Relaxed structures: Im-3m Fe(110) on I-42d CuGaTe2(110)

9 cells of Fe(110) on 1 of CuGaTe2(110), with [1-11] along [1-11]; the film is strained by −0.9% and −1.2% in the plane and +1.1% along its normal. The learned potential PET-MAD placed the film on the substrate, for up to three pairs of terminations. DFT then relaxed up to 6 Å on each side of the interface, with the rest of the substrate held and the rest of the film rigid, and the same atoms of each slab alone.

The interface (Cu11Fe54Ga11Te22), relaxed in r2SCAN+rVV10:
98
Lattice="7.338 0 0 -2.427 6.925 0 0 0 48" pbc="T T F"
Te 2.336 6.11 7.014
Te -0.088 2.702 7.297
Ga 6.858 0.208 7.959
Cu 2.103 3.822 7.988
Cu 1.431 6.836 9.309
Te 3.663 2.519 9.46
Ga 6.097 3.525 9.494
Te -1.1 6.148 9.553
Te 2.49 6.083 11.543
Cu 0 0.014 11.603
Ga 2.457 3.441 11.607
Te -0.034 2.576 11.658
Ga 3.669 0 13.731
Cu -1.214 3.462 13.731
Te -1.235 6.019 13.682
Te 3.704 2.637 13.78
Te 0.035 2.637 15.805
Ga 0 0 15.853
Cu 2.455 3.462 15.853
Te 2.434 6.019 15.902
Te 3.648 2.557 17.927
Cu 3.669 0 17.976
Ga -1.214 3.462 17.976
Te -1.178 6.099 18.025
Te 2.491 6.099 20.049
Cu 0 0 20.098
Te -0.021 2.557 20.147
Ga 2.455 3.462 20.098
Ga 3.669 0 22.221
Cu -1.214 3.462 22.221
Te -1.235 6.019 22.172
Te 3.704 2.637 22.27
Te 0.088 2.588 24.258
Cu 2.473 3.523 24.322
Te 2.374 6.072 24.418
Ga 4.9 6.876 24.358
Cu 3.444 0.182 26.319
Te 3.625 2.72 26.467
Ga -1.148 3.273 26.463
Te -1.272 5.958 26.542
Te 0.287 2.162 28.538
Te 1.925 6.43 28.636
Cu 4.657 6.395 28.67
Ga 3.713 3.932 28.851
Fe 5.998 0.701 30.621
Fe 0.344 5.29 30.622
Fe 1.101 0.573 30.698
Fe 1.961 2.919 30.661
Fe 5.246 5.165 30.748
Fe 3.529 0.709 30.769
Fe -0.558 3.024 30.773
Fe 2.825 5.231 30.757
Fe 4.406 2.895 30.872
Fe 0.305 1.786 32.746
Fe 1.123 4.09 32.739
Fe -0.493 6.397 32.749
Fe 4.401 6.421 32.744
Fe 2.74 1.791 32.77
Fe 5.203 1.769 32.792
Fe -1.318 4.1 32.793
Fe 3.565 4.104 32.79
Fe 1.953 6.4 32.753
Fe 1.116 0.631 34.784
Fe 3.558 0.629 34.789
Fe 6.009 0.63 34.793
Fe -0.505 2.937 34.792
Fe 1.933 2.942 34.789
Fe 4.382 2.94 34.805
Fe 0.312 5.249 34.786
Fe 2.757 5.251 34.787
Fe 5.202 5.254 34.789
Fe 0.301 1.786 36.812
Fe 2.747 1.786 36.812
Fe 5.193 1.786 36.812
Fe -1.324 4.094 36.812
Fe 1.122 4.094 36.812
Fe 3.568 4.094 36.812
Fe -0.502 6.402 36.812
Fe 1.944 6.402 36.812
Fe 4.39 6.402 36.812
Fe 1.113 0.632 38.854
Fe 3.559 0.632 38.854
Fe 6.005 0.632 38.854
Fe -0.511 2.94 38.854
Fe 1.935 2.94 38.854
Fe 4.381 2.94 38.854
Fe 0.31 5.248 38.854
Fe 2.756 5.248 38.854
Fe 5.202 5.248 38.854
Fe 0.301 1.786 40.895
Fe 2.747 1.786 40.895
Fe 5.193 1.786 40.895
Fe -1.324 4.094 40.895
Fe 1.122 4.094 40.895
Fe 3.568 4.094 40.895
Fe -0.502 6.402 40.895
Fe 1.944 6.402 40.895
Fe 4.39 6.402 40.895

The strained slab of Im-3m Fe(110) alone (Fe54), relaxed in r2SCAN+rVV10:
54
Lattice="7.338 0 0 -2.427 6.925 0 0 0 24" pbc="T T F"
Fe 1.101 0.625 6.921
Fe 3.547 0.625 6.921
Fe 5.993 0.625 6.921
Fe -0.524 2.933 6.921
Fe 1.922 2.933 6.921
Fe 4.368 2.933 6.921
Fe 0.298 5.241 6.921
Fe 2.744 5.241 6.921
Fe 5.19 5.241 6.921
Fe 0.288 1.779 8.949
Fe 2.735 1.779 8.949
Fe 5.181 1.779 8.949
Fe -1.336 4.087 8.949
Fe 1.11 4.087 8.949
Fe 3.556 4.087 8.949
Fe -0.514 6.396 8.949
Fe 1.932 6.396 8.949
Fe 4.378 6.396 8.949
Fe 1.101 0.625 10.983
Fe 3.547 0.625 10.983
Fe 5.993 0.625 10.983
Fe -0.524 2.933 10.983
Fe 1.922 2.933 10.983
Fe 4.368 2.933 10.983
Fe 0.298 5.242 10.983
Fe 2.744 5.242 10.983
Fe 5.19 5.242 10.983
Fe 0.288 1.779 13.021
Fe 2.735 1.779 13.021
Fe 5.181 1.779 13.021
Fe -1.336 4.087 13.021
Fe 1.11 4.087 13.021
Fe 3.556 4.087 13.021
Fe -0.514 6.396 13.021
Fe 1.932 6.396 13.021
Fe 4.378 6.396 13.021
Fe 1.101 0.625 15.062
Fe 3.547 0.625 15.062
Fe 5.993 0.625 15.062
Fe -0.524 2.933 15.062
Fe 1.922 2.933 15.062
Fe 4.368 2.933 15.062
Fe 0.298 5.242 15.062
Fe 2.744 5.242 15.062
Fe 5.19 5.242 15.062
Fe 0.288 1.779 17.104
Fe 2.735 1.779 17.104
Fe 5.181 1.779 17.104
Fe -1.336 4.087 17.104
Fe 1.11 4.087 17.104
Fe 3.556 4.087 17.104
Fe -0.514 6.396 17.104
Fe 1.932 6.396 17.104
Fe 4.378 6.396 17.104
